Relaxed point defects in Cu3TaTe4 (P-43m)

Each is one defect in a periodic cell, named by the atoms that it adds and removes. Nearby atoms may have rearranged, and its site needn't be the most stable one. Unless it was free, the lattice is the bulk crystal's, which may come from another functional.

One Te vacancy (Cu18Ta6Te23, charge +2), relaxed in r2SCAN+rVV10:
47
Lattice="-5.9022 -5.9022 5.9022 -5.9022 5.9022 5.9022 -5.9022 0 -11.8043" pbc="T T T"
Cu -6.077 -0.162 -8.765
Te -7.436 1.551 -7.462
Te -10.242 -1.569 -7.409
Ta -11.77 -0.012 -5.864
Cu -8.842 0.011 -5.9
Ta -5.883 0.028 -5.893
Cu -11.778 2.907 -5.891
Ta -11.774 -5.841 -5.845
Te -7.421 -1.516 -4.375
Te -13.31 -1.569 -4.344
Te -10.235 1.533 -4.339
Cu -5.893 0.018 -2.953
Cu -11.799 0.008 -2.935
Te -10.252 4.404 -1.567
Te -7.425 -4.36 -1.539
Te -10.27 -1.518 -1.53
Te -4.37 -1.528 -1.541
Te -7.43 1.533 -1.528
Te -13.35 1.553 -1.54
Cu -14.638 -0.159 -0.169
Cu -8.846 -5.87 -0.002
Cu -11.802 -2.933 0.002
Cu -5.897 -2.946 0.011
Ta -11.79 0.025 0.017
Cu -8.844 0.002 0.007
Ta -5.906 -0.002 0.009
Cu -2.973 0.005 -0.009
Cu -11.786 2.974 -0.005
Cu -5.898 2.957 0.007
Te -10.261 -4.344 1.54
Te -13.356 -1.514 1.548
Te -7.434 -1.534 1.549
Te -10.251 1.549 1.536
Te -4.366 1.53 1.549
Te -7.45 4.382 1.532
Cu -11.795 0.019 2.952
Cu -5.88 -0.029 2.97
Te -7.443 -4.447 4.356
Te -10.264 -1.526 4.363
Te -7.41 1.505 4.385
Te -4.457 4.391 4.374
Cu -6.039 -2.892 5.763
Ta -11.801 0.006 5.9
Cu -8.833 -0.025 5.909
Te -7.44 4.361 7.339
Te -10.243 1.527 7.432
Cu -11.808 0.007 8.821

One Te vacancy (Cu18Ta6Te23, charge -2), loosely relaxed in r2SCAN+rVV10:
47
Lattice="-5.9022 -5.9022 5.9022 -5.9022 5.9022 5.9022 -5.9022 0 -11.8043" pbc="T T T"
Cu -5.813 0.138 -9.075
Te -7.348 1.541 -7.54
Te -10.208 -1.565 -7.416
Te -10.25 4.337 -7.353
Cu -8.811 0.06 -5.962
Ta -11.766 -0.049 -5.917
Ta -5.915 0.035 -5.903
Cu -11.099 -3.5 -5.837
Ta -11.826 5.815 -5.746
Te -13.166 -1.665 -4.406
Te -7.453 -1.533 -4.401
Te -10.264 1.531 -4.4
Cu -11.8 0.008 -2.967
Cu -5.925 -0.003 -2.956
Te -4.386 -1.536 -1.551
Te -10.295 4.526 -1.645
Te -7.433 -4.353 -1.524
Te -10.301 -1.531 -1.51
Te -7.454 1.532 -1.537
Te -13.337 1.572 -1.548
Cu -11.754 3.015 -0.07
Cu -8.879 -5.864 0.011
Cu -5.874 -2.969 0.017
Cu -11.915 -2.871 0.043
Cu -2.934 -0.09 0.007
Cu -8.865 -0.003 0.01
Ta -5.919 -0.015 -0.011
Ta -11.83 0.059 -0.017
Cu -15.206 0.596 0.025
Cu -5.914 2.945 0.009
Te -7.434 -1.558 1.535
Te -13.51 -1.303 1.466
Te -4.366 1.491 1.522
Te -10.268 1.569 1.518
Te -7.46 4.38 1.537
Te -10.312 -4.314 1.551
Cu -11.817 0.007 2.935
Cu -5.877 -0.059 2.95
Te -10.288 -1.538 4.362
Te -7.448 1.435 4.358
Te -7.386 -4.389 4.484
Ta -11.818 -0.012 5.915
Cu -5.99 2.917 5.882
Cu -8.816 -0.098 5.958
Te -10.265 1.46 7.466
Te -7.573 4.2 7.477
Cu -11.802 -0.056 8.921

One Te vacancy (Cu18Ta6Te23, charge +1, atomic moments summing to 0.6 μB), relaxed in r2SCAN+rVV10:
47
Lattice="-5.9022 -5.9022 5.9022 -5.9022 5.9022 5.9022 -5.9022 0 -11.8043" pbc="T T T"
Cu -6.043 -0.122 -8.767
Te -7.433 1.549 -7.453
Te -10.252 -1.565 -7.406
Ta -11.78 -0.01 -5.868
Cu -8.841 0.01 -5.9
Ta -5.887 0.025 -5.897
Cu -11.785 2.921 -5.894
Te -7.422 -1.52 -4.374
Te -10.245 1.534 -4.351
Te -13.32 -1.556 -4.339
Cu -5.898 0.009 -2.951
Cu -11.796 0.009 -2.933
Te -10.252 4.409 -1.564
Te -7.434 -4.362 -1.543
Te -10.267 -1.523 -1.53
Te -4.372 -1.527 -1.537
Te -7.429 1.531 -1.528
Te -13.334 1.557 -1.538
Cu -14.617 -0.145 -0.168
Cu -8.846 -5.876 0.001
Cu -11.801 -2.932 0.006
Cu -5.905 -2.946 0.002
Ta -11.785 0.024 0.017
Cu -8.844 0 0.004
Ta -5.904 -0.002 0.01
Cu -2.973 0.002 -0.001
Cu -11.78 2.975 -0.005
Cu -5.898 2.957 0.004
Te -10.264 -4.352 1.541
Te -13.346 -1.51 1.547
Te -7.431 -1.531 1.549
Te -10.246 1.549 1.536
Te -4.364 1.527 1.546
Te -7.445 4.378 1.531
Cu -11.789 0.021 2.954
Cu -5.881 -0.021 2.97
Te -7.45 -4.413 4.351
Te -10.263 -1.524 4.37
Te -7.412 1.508 4.387
Te -4.404 4.37 4.354
Cu -6.033 -2.884 5.791
Ta -11.805 0.004 5.9
Cu -8.837 -0.014 5.915
Ta -5.942 5.871 5.877
Te -10.256 1.53 7.432
Te -7.451 4.352 7.399
Cu -11.803 0.005 8.823

One Te vacancy (Cu18Ta6Te23, charge -1, atomic moments summing to 0.6 μB), relaxed in r2SCAN+rVV10:
47
Lattice="-5.9022 -5.9022 5.9022 -5.9022 5.9022 5.9022 -5.9022 0 -11.8043" pbc="T T T"
Cu -5.842 0.106 -9.056
Te -7.387 1.549 -7.525
Te -10.218 -1.591 -7.398
Te -10.254 4.345 -7.393
Cu -8.819 0.041 -5.957
Ta -11.763 -0.057 -5.9
Ta -5.906 0.047 -5.93
Cu -11.135 -3.513 -5.805
Ta -11.836 5.801 -5.844
Te -13.171 -1.68 -4.402
Te -7.426 -1.517 -4.408
Te -10.256 1.516 -4.379
Cu -11.813 0.001 -2.955
Cu -5.907 0.008 -2.966
Te -10.276 4.498 -1.629
Te -7.429 -4.347 -1.528
Te -10.308 -1.528 -1.505
Te -4.379 -1.529 -1.546
Te -7.446 1.526 -1.537
Te -13.359 1.567 -1.537
Cu -11.763 3.01 -0.072
Cu -8.873 -5.855 0.004
Cu -5.871 -2.966 0.017
Cu -11.928 -2.865 0.035
Cu -8.865 0 0.009
Ta -5.916 -0.015 -0.005
Cu -2.945 -0.048 0.01
Ta -11.836 0.06 -0.01
Cu -5.91 2.944 0.004
Cu -15.199 0.552 0.078
Te -10.318 -4.304 1.528
Te -7.437 -1.555 1.534
Te -13.513 -1.315 1.479
Te -4.378 1.493 1.536
Te -10.27 1.569 1.518
Te -7.465 4.379 1.521
Cu -11.817 0.014 2.935
Cu -5.88 -0.072 2.964
Te -7.38 -4.379 4.45
Te -10.288 -1.534 4.358
Te -7.426 1.447 4.384
Ta -11.817 -0.008 5.904
Cu -5.947 2.915 5.914
Cu -8.81 -0.106 5.953
Te -10.253 1.463 7.45
Te -7.521 4.269 7.49
Cu -11.812 -0.045 8.875

One Ta vacancy (Cu18Ta5Te24, charge -5), relaxed in r2SCAN+rVV10:
47
Lattice="-5.9022 -5.9022 5.9022 -5.9022 5.9022 5.9022 -5.9022 0 -11.8043" pbc="T T T"
Cu -5.913 -0.007 -8.985
Te -7.411 1.495 -7.457
Cu -8.866 0.01 -5.91
Ta -5.909 -0.003 -5.907
Te -7.454 -1.537 -4.374
Te -10.309 1.571 -4.417
Te -10.224 -4.32 -4.315
Cu -11.805 0.009 -2.966
Cu -5.899 -0.024 -2.953
Te -16.089 -1.585 -1.605
Te -7.441 1.546 -1.561
Te -10.305 4.394 -1.565
Te -7.452 -4.39 -1.538
Te -10.278 -1.524 -1.54
Te -4.338 -1.5 -1.5
Te -13.342 1.498 -1.516
Cu -11.809 -2.957 0.008
Cu -5.898 -2.955 -0.012
Cu -14.874 0.009 -0.007
Ta -11.809 0.004 0.017
Cu -8.855 0.016 -0.004
Ta -5.914 -0.001 -0.011
Cu -2.803 0.005 -0.006
Cu -5.905 2.947 0.008
Cu -11.802 2.95 -0.009
Cu -8.851 5.851 0
Te -10.249 -4.389 1.533
Te -13.365 -1.513 1.503
Te -7.438 -1.53 1.542
Te -4.351 1.487 1.497
Te -1.615 -1.596 1.605
Te -10.263 1.547 1.553
Te -7.404 4.382 1.565
Cu -11.804 -0.026 2.951
Cu -5.902 0.012 2.958
Te -7.476 -4.317 4.299
Te -4.392 -1.552 4.382
Te -10.254 -1.529 4.38
Te -7.39 1.577 4.407
Cu -5.904 -3.061 5.901
Ta -11.807 0.001 5.921
Cu -8.837 0.016 5.905
Ta -5.909 -0.022 5.905
Cu -5.899 3.157 5.9
Te -7.42 -1.558 7.422
Te -10.284 1.505 7.448
Cu -11.784 -0.004 8.965

One Ta vacancy (Cu18Ta5Te24, charge -4, atomic moments summing to 0.7 μB), relaxed in r2SCAN+rVV10:
47
Lattice="-5.9022 -5.9022 5.9022 -5.9022 5.9022 5.9022 -5.9022 0 -11.8043" pbc="T T T"
Cu -5.924 0.004 -8.916
Te -7.431 1.518 -7.437
Cu -8.865 0.005 -5.907
Ta -5.916 0.001 -5.901
Te -10.281 -4.397 -4.364
Te -7.456 -1.544 -4.372
Te -10.302 1.558 -4.407
Cu -11.805 0.002 -2.965
Cu -5.906 -0.025 -2.952
Te -16.116 -1.552 -1.575
Te -7.44 1.537 -1.552
Te -7.445 -4.381 -1.548
Te -10.275 -1.537 -1.541
Te -4.352 -1.507 -1.51
Te -13.332 1.511 -1.527
Te -10.294 4.399 -1.546
Cu -11.805 -2.954 0.011
Cu -5.898 -2.954 -0.01
Cu -14.816 0.009 -0.015
Ta -11.802 0.002 0.006
Cu -8.852 0.003 -0.003
Ta -5.912 0 -0.001
Cu -2.881 0.015 0.002
Cu -11.801 2.952 -0.006
Cu -5.906 2.955 0.003
Cu -8.851 5.883 0
Te -10.259 -4.385 1.543
Te -13.353 -1.514 1.509
Te -7.436 -1.543 1.542
Te -1.555 -1.522 1.548
Te -10.26 1.539 1.544
Te -4.371 1.512 1.514
Te -7.407 4.396 1.552
Cu -11.799 -0.021 2.947
Cu -5.902 0.007 2.957
Te -7.453 -4.362 4.342
Te -4.382 -1.552 4.373
Te -10.254 -1.534 4.373
Te -7.397 1.562 4.402
Cu -5.898 -3.034 5.893
Ta -11.799 0.008 5.91
Cu -8.839 0.009 5.906
Ta -5.905 -0.031 5.905
Cu -5.894 3.097 5.896
Te -7.423 -1.561 7.423
Te -10.273 1.512 7.443
Cu -11.783 0.005 8.93

One interstitial Te atom (Cu18Ta6Te25, charge -2), loosely relaxed in r2SCAN+rVV10:
49
Lattice="-5.9022 -5.9022 5.9022 -5.9022 5.9022 5.9022 -5.9022 0 -11.8043" pbc="T T T"
Cu -5.93 -0.036 -8.876
Te -7.321 1.719 -7.683
Ta -11.595 -0.087 -5.989
Te -8.884 -1.283 -5.798
Ta -6.124 -0.072 -5.799
Cu -8.501 1.147 -5.565
Te -10.301 -4.437 -4.421
Te -13.258 -1.527 -4.425
Te -13.385 4.313 -4.312
Te -10.462 1.724 -4.196
Te -6.777 -1.945 -3.869
Cu -11.798 -0.049 -2.948
Cu -5.725 0.091 -2.864
Te -10.25 -1.599 -1.608
Te -7.436 1.517 -1.599
Te -13.326 1.462 -1.503
Te -10.35 4.389 -1.538
Te -4.307 -1.57 -1.423
Cu -8.838 -0.067 -0.148
Cu -11.812 -2.98 -0.035
Cu -5.906 -3.037 0
Cu -14.762 -0.079 -0.004
Ta -11.772 -0.087 -0.015
Ta -5.916 -0.006 -0.015
Cu -11.651 2.833 -0.008
Cu -5.943 2.908 -0.014
Cu -8.915 5.837 0
Cu -2.974 -0.046 0.13
Te -7.492 -1.567 1.429
Te -10.278 -4.376 1.464
Te -13.329 -1.58 1.544
Te -10.156 1.362 1.513
Te -4.405 1.547 1.547
Te -7.496 4.298 1.524
Cu -6.051 0.066 2.849
Cu -11.778 -0.077 2.948
Te -4.895 -1.894 3.879
Te -7.551 -4.541 4.348
Te -10.262 -1.606 4.368
Te -13.349 1.419 4.38
Te -7.436 1.495 4.386
Te -4.404 4.312 4.366
Cu -6.037 -3.079 5.832
Ta -11.824 -0.104 5.903
Cu -8.818 -0.073 5.867
Cu -5.991 2.928 5.895
Ta -5.954 5.821 5.908
Te -10.263 1.412 7.405
Cu -11.834 -0.098 8.83

One interstitial Te atom (Cu18Ta6Te25, charge -1, atomic moments summing to 0.6 μB), loosely relaxed in r2SCAN+rVV10:
49
Lattice="-5.9022 -5.9022 5.9022 -5.9022 5.9022 5.9022 -5.9022 0 -11.8043" pbc="T T T"
Cu -5.922 -0.071 -8.873
Te -7.333 1.685 -7.692
Ta -11.621 -0.074 -5.954
Te -8.854 -1.392 -5.824
Ta -6.103 -0.073 -5.847
Cu -8.556 1.086 -5.612
Te -10.308 -4.449 -4.409
Te -13.272 -1.532 -4.423
Te -10.455 1.715 -4.177
Te -6.8 -1.904 -3.891
Cu -11.798 -0.067 -2.943
Cu -5.716 0.11 -2.872
Te -10.258 -1.606 -1.586
Te -7.427 1.52 -1.59
Te -13.319 1.454 -1.508
Te -10.328 4.378 -1.527
Te -4.307 -1.558 -1.432
Cu -11.841 -2.994 -0.051
Cu -8.841 -0.061 -0.14
Cu -5.902 -3.03 -0.004
Cu -14.764 -0.078 -0.003
Ta -11.778 -0.088 -0.009
Ta -5.913 -0.005 -0.012
Cu -11.653 2.829 -0.008
Cu -5.93 2.919 -0.016
Cu -8.901 5.837 0.011
Cu -2.973 -0.04 0.12
Te -10.285 -4.371 1.439
Te -7.492 -1.565 1.429
Te -13.333 -1.583 1.54
Te -10.165 1.369 1.518
Te -4.407 1.546 1.544
Te -7.477 4.303 1.531
Cu -6.076 0.099 2.848
Cu -11.783 -0.077 2.946
Te -4.888 -1.829 3.899
Te -7.54 -4.519 4.351
Te -10.257 -1.599 4.362
Te -13.349 1.421 4.38
Te -7.436 1.509 4.417
Te -4.399 4.313 4.367
Cu -6.024 -3.069 5.841
Ta -11.817 -0.097 5.902
Cu -8.822 -0.066 5.87
Cu -5.965 2.933 5.914
Ta -5.955 5.821 5.907
Te -10.264 1.421 7.411
Te -7.488 4.309 7.481
Cu -11.827 -0.085 8.841

One interstitial Cu atom (Cu19Ta6Te24, charge +1), relaxed in r2SCAN+rVV10:
49
Lattice="-5.9022 -5.9022 5.9022 -5.9022 5.9022 5.9022 -5.9022 0 -11.8043" pbc="T T T"
Ta -5.906 0.007 -11.795
Cu -5.902 -0.027 -8.842
Te -7.43 1.517 -7.44
Cu -8.863 0.003 -5.918
Ta -5.918 -0.016 -5.884
Te -10.266 1.536 -4.38
Te -10.294 -4.343 -4.329
Te -7.484 -1.513 -4.321
Cu -11.771 -0.029 -2.979
Cu -5.895 0.004 -2.94
Te -10.257 -1.543 -1.552
Te -13.321 1.503 -1.584
Te -7.478 -4.351 -1.511
Te -16.158 -1.496 -1.516
Te -4.364 -1.524 -1.536
Te -7.433 1.542 -1.541
Te -10.303 4.339 -1.5
Cu -11.771 -2.973 -0.027
Cu -5.896 -2.939 -0.002
Cu -14.717 0.026 0.035
Ta -11.797 -0.025 -0.012
Cu -8.829 -0.023 -0.038
Ta -5.9 0.005 0.005
Cu -2.953 0.008 -0.002
Cu -11.849 2.904 0.04
Cu -5.899 2.96 -0.006
Cu -8.865 5.873 0.008
Te -10.267 -4.387 1.535
Te -13.325 -1.591 1.521
Te -7.434 -1.529 1.536
Te -1.537 -1.527 1.53
Te -10.224 1.503 1.511
Te -4.361 1.543 1.528
Te -7.426 4.37 1.542
Cu -13.455 1.646 1.662
Cu -11.835 0.019 2.908
Cu -5.897 0.008 2.944
Te -10.294 -1.503 4.344
Te -7.433 -4.37 4.37
Te -4.371 -1.526 4.359
Te -7.43 1.539 4.358
Cu -5.906 -2.938 5.893
Ta -11.813 0.001 5.902
Cu -8.854 0.008 5.885
Ta -5.91 0.002 5.895
Cu -5.902 2.962 5.898
Te -7.448 -1.528 7.428
Te -10.27 1.528 7.422
Cu -11.802 0.01 8.854

One interstitial Ta atom (Cu18Ta7Te24, charge +5), relaxed in r2SCAN+rVV10:
49
Lattice="-5.9022 -5.9022 5.9022 -5.9022 5.9022 5.9022 -5.9022 0 -11.8043" pbc="T T T"
Cu -6.016 -0.156 -8.754
Te -7.483 1.491 -7.407
Cu -11.71 -2.976 -5.908
Ta -8.857 -2.955 -5.902
Cu -8.849 -0.149 -5.905
Ta -5.892 -0.002 -5.891
Cu -11.723 2.943 -5.942
Te -10.224 1.492 -4.408
Te -10.291 -4.415 -4.162
Te -7.396 -1.536 -4.156
Cu -11.695 -0.141 -3.053
Cu -5.819 0.132 -2.868
Te -13.327 1.495 -1.744
Te -16.136 -1.491 -1.552
Te -7.461 -4.359 -1.505
Te -10.294 -1.55 -1.456
Te -4.354 -1.517 -1.548
Te -7.464 1.566 -1.523
Te -10.261 4.343 -1.474
Cu -8.842 -5.897 0.034
Cu -11.884 -2.958 0.027
Cu -5.903 -2.931 -0.003
Ta -11.824 0.004 0.035
Cu -8.85 0.021 0.002
Ta -5.906 0.007 -0.003
Cu -2.952 0.014 -0.009
Cu -14.756 0.099 -0.001
Cu -11.899 2.929 -0.005
Cu -5.903 2.972 -0.002
Te -10.278 -4.348 1.499
Te -13.374 -1.494 1.547
Te -7.454 -1.517 1.542
Te -10.289 1.523 1.528
Te -4.339 1.563 1.509
Te -7.432 4.372 1.565
Cu -5.981 0.129 2.857
Cu -11.822 0.023 2.976
Te -4.405 -1.529 4.152
Te -10.274 -1.527 4.337
Te -7.417 -4.376 4.363
Te -7.424 1.552 4.391
Ta -11.808 -0.01 5.902
Cu -8.863 0.005 5.863
Ta -5.915 -0.003 5.891
Te -7.443 -1.562 7.373
Te -10.245 1.543 7.399
Te -7.415 4.34 7.354
Cu -11.782 0.024 8.821
Ta -11.795 -0.001 11.772

One interstitial Ta atom (Cu18Ta7Te24, charge +3), relaxed in r2SCAN+rVV10:
49
Lattice="-5.9022 -5.9022 5.9022 -5.9022 5.9022 5.9022 -5.9022 0 -11.8043" pbc="T T T"
Cu -5.928 0.002 -8.867
Te -7.452 1.553 -7.445
Cu -8.891 0.014 -5.948
Ta -5.905 0.036 -5.927
Cu -2.965 0.005 -5.896
Te -10.315 -4.328 -4.371
Te -7.47 -1.494 -4.369
Te -10.277 1.542 -4.375
Cu -11.765 -0.044 -2.977
Cu -5.901 0.017 -2.95
Te -10.191 -1.638 -1.668
Te -7.474 1.552 -1.568
Te -10.26 4.411 -1.567
Te -7.468 -4.316 -1.514
Te -4.371 -1.497 -1.539
Te -13.376 1.54 -1.52
Cu -11.779 -2.931 -0.052
Ta -11.71 -0.122 -0.137
Cu -14.852 -0.046 -0.068
Cu -8.872 -0.049 -0.094
Cu -11.765 3.013 -0.064
Cu -5.889 -2.909 0
Ta -5.933 0.027 -0.008
Cu -2.981 0.035 0.009
Ta -0.056 -0.011 -0.035
Cu -5.946 2.967 -0.025
Ta -13.277 1.45 1.434
Te -10.29 -4.348 1.52
Te -13.375 -1.484 1.55
Te -7.469 -1.51 1.521
Te -1.558 -1.51 1.529
Te -10.305 1.535 1.519
Te -4.404 1.568 1.519
Te -7.456 4.396 1.538
Cu -5.94 0.036 2.933
Cu -11.767 -0.018 3.011
Te -4.399 -1.501 4.328
Te -4.424 4.363 4.315
Te -7.471 -4.349 4.368
Te -10.26 -1.529 4.385
Te -7.463 1.562 4.362
Cu -5.924 -2.918 5.853
Ta -11.798 -0.004 5.923
Cu -8.862 0.037 5.903
Ta -5.93 0.018 5.886
Cu -5.915 2.961 5.906
Te -7.455 -1.524 7.426
Te -10.289 1.559 7.432
Cu -11.835 0.052 8.843

One interstitial Ta atom (Cu18Ta7Te24, charge +4, atomic moments summing to 0.7 μB), relaxed in r2SCAN+rVV10:
49
Lattice="-5.9022 -5.9022 5.9022 -5.9022 5.9022 5.9022 -5.9022 0 -11.8043" pbc="T T T"
Cu -6.036 -0.168 -8.743
Te -7.489 1.487 -7.398
Cu -11.699 -2.971 -5.914
Ta -8.855 -2.962 -5.901
Cu -8.852 -0.158 -5.903
Ta -5.893 0.003 -5.884
Cu -11.726 2.943 -5.938
Te -10.219 1.488 -4.414
Te -10.322 -4.435 -4.16
Te -7.381 -1.513 -4.149
Cu -11.679 -0.154 -3.064
Cu -5.799 0.149 -2.861
Te -13.293 1.476 -1.744
Te -7.449 -4.367 -1.514
Te -10.283 -1.56 -1.46
Te -16.132 -1.49 -1.544
Te -4.353 -1.511 -1.54
Te -7.458 1.57 -1.524
Te -10.271 4.338 -1.469
Cu -8.841 -5.898 0.027
Cu -11.881 -2.958 0.021
Cu -5.903 -2.931 -0.003
Ta -11.814 -0.007 0.029
Cu -8.849 0.023 -0.002
Ta -5.907 0.011 -0.003
Cu -2.955 0.018 -0.003
Cu -14.756 0.105 -0.001
Cu -11.907 2.934 0.004
Cu -5.902 2.974 -0.003
Te -10.267 -4.336 1.493
Te -13.378 -1.495 1.54
Te -7.456 -1.516 1.534
Te -10.288 1.532 1.52
Te -4.348 1.566 1.513
Te -7.432 4.373 1.561
Cu -6.001 0.139 2.85
Cu -11.812 0.02 2.967
Te -4.419 -1.511 4.148
Te -10.274 -1.526 4.339
Te -7.417 -4.368 4.376
Te -7.433 1.563 4.393
Ta -11.808 -0.011 5.902
Cu -8.864 0.005 5.866
Ta -5.916 0.003 5.883
Ta -5.902 5.892 5.874
Te -7.434 -1.567 7.366
Te -10.255 1.536 7.406
Te -7.427 4.331 7.355
Cu -11.792 0.023 8.83

One interstitial Ta atom (Cu18Ta7Te24, charge +2, atomic moments summing to 0.7 μB), loosely relaxed in r2SCAN+rVV10:
49
Lattice="-5.9022 -5.9022 5.9022 -5.9022 5.9022 5.9022 -5.9022 0 -11.8043" pbc="T T T"
Cu -5.926 0.002 -8.874
Te -7.446 1.555 -7.456
Cu -8.875 0.016 -5.941
Ta -5.91 0.032 -5.927
Cu -2.959 0.008 -5.898
Te -10.327 -4.317 -4.377
Te -7.454 -1.505 -4.374
Te -10.277 1.533 -4.372
Cu -11.779 -0.045 -2.963
Cu -5.9 0.017 -2.961
Te -10.194 -1.633 -1.659
Te -7.475 1.542 -1.567
Te -10.254 4.421 -1.574
Te -7.452 -4.316 -1.516
Te -4.376 -1.495 -1.536
Te -13.367 1.561 -1.532
Cu -11.775 -2.936 -0.064
Ta -11.731 -0.103 -0.117
Cu -14.846 -0.05 -0.067
Cu -8.899 -0.029 -0.076
Cu -11.756 3.019 -0.083
Cu -5.893 -2.91 0.007
Ta -5.936 0.026 -0.007
Cu -2.978 0.034 0.008
Ta -0.046 -0.01 -0.037
Cu -5.949 2.963 -0.028
Te -10.287 -4.344 1.514
Te -13.364 -1.521 1.546
Te -7.474 -1.5 1.519
Te -1.553 -1.514 1.525
Ta -13.29 1.464 1.452
Te -10.32 1.562 1.534
Te -4.404 1.566 1.517
Te -7.461 4.386 1.534
Cu -5.936 0.035 2.935
Cu -11.761 -0.048 3.011
Te -4.397 -1.496 4.336
Te -4.425 4.368 4.314
Te -7.467 -4.354 4.362
Te -10.253 -1.536 4.395
Te -7.461 1.56 4.363
Cu -5.933 -2.916 5.85
Ta -11.806 -0.009 5.916
Cu -8.86 0.036 5.905
Ta -5.931 0.019 5.891
Cu -5.909 2.959 5.904
Te -7.458 -1.522 7.428
Te -10.29 1.554 7.431
Cu -11.84 0.038 8.834

Te in place of one Cu atom (Cu17Ta6Te25, charge +3), loosely relaxed in r2SCAN+rVV10:
48
Lattice="-5.9022 -5.9022 5.9022 -5.9022 5.9022 5.9022 -5.9022 0 -11.8043" pbc="T T T"
Cu -6.07 -0.065 -8.825
Te -7.471 1.565 -7.388
Cu -8.86 -0.039 -5.897
Ta -5.897 -0.008 -5.918
Te -7.4 -1.582 -4.399
Te -10.257 1.573 -4.414
Te -10.676 -4.232 -4.262
Te -13.359 -1.496 -4.297
Cu -11.646 -0.074 -2.985
Cu -5.883 -0.039 -2.976
Te -7.379 -4.378 -1.607
Te -4.381 -1.567 -1.552
Te -10.076 -1.541 -1.577
Te -7.375 1.531 -1.577
Te -12.972 1.614 -1.62
Te -10.26 4.405 -1.619
Cu -11.618 -2.998 -0.119
Cu -5.905 -2.957 -0.006
Ta -11.524 -0.014 0.009
Cu -8.726 0.01 -0.007
Ta -5.901 -0.026 0.001
Cu -3.069 0.012 -0.007
Ta -0.276 0.006 -0.005
Cu -5.904 2.959 -0.001
Te -14.763 -0.024 0.082
Cu -11.632 2.982 0.052
Te -10.229 -4.422 1.518
Te -7.42 -1.566 1.55
Te -10.077 1.561 1.536
Te -7.497 4.375 1.47
Te -1.716 -1.54 1.561
Te -4.417 1.537 1.563
Te -12.839 -1.683 1.672
Cu -5.917 -0.021 2.963
Cu -11.592 0.081 2.99
Te -4.836 4.267 4.229
Te -7.62 -4.333 4.348
Te -4.404 -1.559 4.384
Te -10.202 -1.535 4.435
Te -7.479 1.491 4.368
Cu -6.072 -2.901 5.822
Cu -14.745 0.027 5.807
Ta -11.805 -0.008 5.9
Ta -5.925 0.002 5.914
Cu -8.865 0.03 5.979
Cu -6.08 2.921 5.988
Te -10.314 1.537 7.484
Cu -11.996 0.106 8.8

Te in place of one Cu atom (Cu17Ta6Te25, charge +1), relaxed in r2SCAN+rVV10:
48
Lattice="-5.9022 -5.9022 5.9022 -5.9022 5.9022 5.9022 -5.9022 0 -11.8043" pbc="T T T"
Cu -5.908 0.004 -8.829
Te -7.447 1.531 -7.417
Cu -8.85 -0.017 -5.909
Ta -5.902 -0.004 -5.882
Te -7.441 -1.536 -4.353
Te -10.255 1.527 -4.4
Te -10.5 -4.074 -4.098
Cu -11.801 0.003 -2.989
Cu -5.906 0 -2.94
Te -13.132 1.805 -1.803
Te -4.368 -1.546 -1.554
Te -7.439 -4.37 -1.545
Te -10.327 -1.467 -1.484
Te -7.453 1.505 -1.506
Te -10.272 4.378 -1.532
Cu -8.852 -5.892 -0.014
Cu -11.781 -2.977 -0.013
Cu -5.903 -2.953 -0.005
Ta -17.568 -0.006 -0.028
Ta -11.947 0.01 0.019
Cu -8.869 -0.003 0.037
Ta -5.905 -0.031 0
Cu -2.932 -0.007 -0.044
Cu -5.903 2.945 -0.003
Cu -11.806 2.973 0.016
Te -14.754 0.008 0.091
Te -10.258 -4.382 1.546
Te -7.44 -1.55 1.547
Te -10.327 1.502 1.515
Te -4.349 1.506 1.498
Te -7.472 4.363 1.505
Te -13.097 -1.83 1.819
Cu -5.9 0.001 2.931
Cu -11.789 -0.005 2.989
Te -4.576 4.107 4.081
Te -4.362 -1.527 4.342
Te -7.443 1.523 4.35
Te -7.377 -4.406 4.376
Te -10.242 -1.536 4.39
Cu -5.899 -2.925 5.86
Ta -11.811 -0.009 5.901
Cu -8.854 0.009 5.906
Ta -5.909 -0.002 5.879
Cu -5.905 2.931 5.889
Te -7.438 -1.531 7.425
Te -10.268 1.53 7.432
Te -7.374 4.419 7.374
Cu -11.823 -0.006 8.804

Te in place of one Cu atom (Cu17Ta6Te25, charge +2, atomic moments summing to 0.7 μB), loosely relaxed in r2SCAN+rVV10:
48
Lattice="-5.9022 -5.9022 5.9022 -5.9022 5.9022 5.9022 -5.9022 0 -11.8043" pbc="T T T"
Cu -6.105 -0.136 -8.768
Te -10.281 -1.561 -7.419
Te -7.548 1.462 -7.286
Ta -5.883 -0.064 -5.877
Cu -8.888 -0.13 -5.764
Te -10.277 1.553 -4.379
Te -7.359 -1.638 -4.337
Te -11.21 -3.873 -3.946
Cu -11.738 -0.062 -2.997
Cu -5.84 -0.052 -2.97
Te -4.315 -1.568 -1.56
Te -10.117 -1.516 -1.561
Te -13.186 1.497 -1.56
Te -7.363 1.497 -1.584
Te -10.262 4.363 -1.591
Cu -11.67 -3.027 -0.11
Cu -5.869 -2.977 -0.048
Ta -17.654 -0.013 -0.026
Ta -11.626 -0.035 -0.009
Cu -8.736 0.012 0.003
Ta -5.847 -0.038 -0.025
Cu -2.935 -0.005 -0.026
Cu -11.708 2.91 -0.01
Cu -5.854 2.924 -0.045
Te -15.084 0.647 0.827
Te -7.444 4.329 1.443
Te -10.217 -4.422 1.507
Te -13.058 -1.655 1.541
Te -7.378 -1.575 1.515
Te -10.145 1.534 1.517
Te -4.333 1.514 1.512
Cu -11.665 0 2.922
Cu -5.858 -0.033 2.915
Te -4.481 4.278 4.247
Te -7.462 -4.462 4.285
Te -13.277 1.491 4.295
Te -7.392 1.543 4.275
Te -10.2 -1.545 4.355
Cu -6.166 -2.83 5.714
Cu -14.736 -0.01 5.823
Cu -8.887 0.123 5.813
Ta -11.786 -0.038 5.866
Ta -5.922 0.037 5.869
Cu -5.914 2.948 5.851
Te -7.462 4.325 7.349
Te -7.567 -1.388 7.401
Te -10.296 1.516 7.44
Cu -11.841 -0.061 8.79
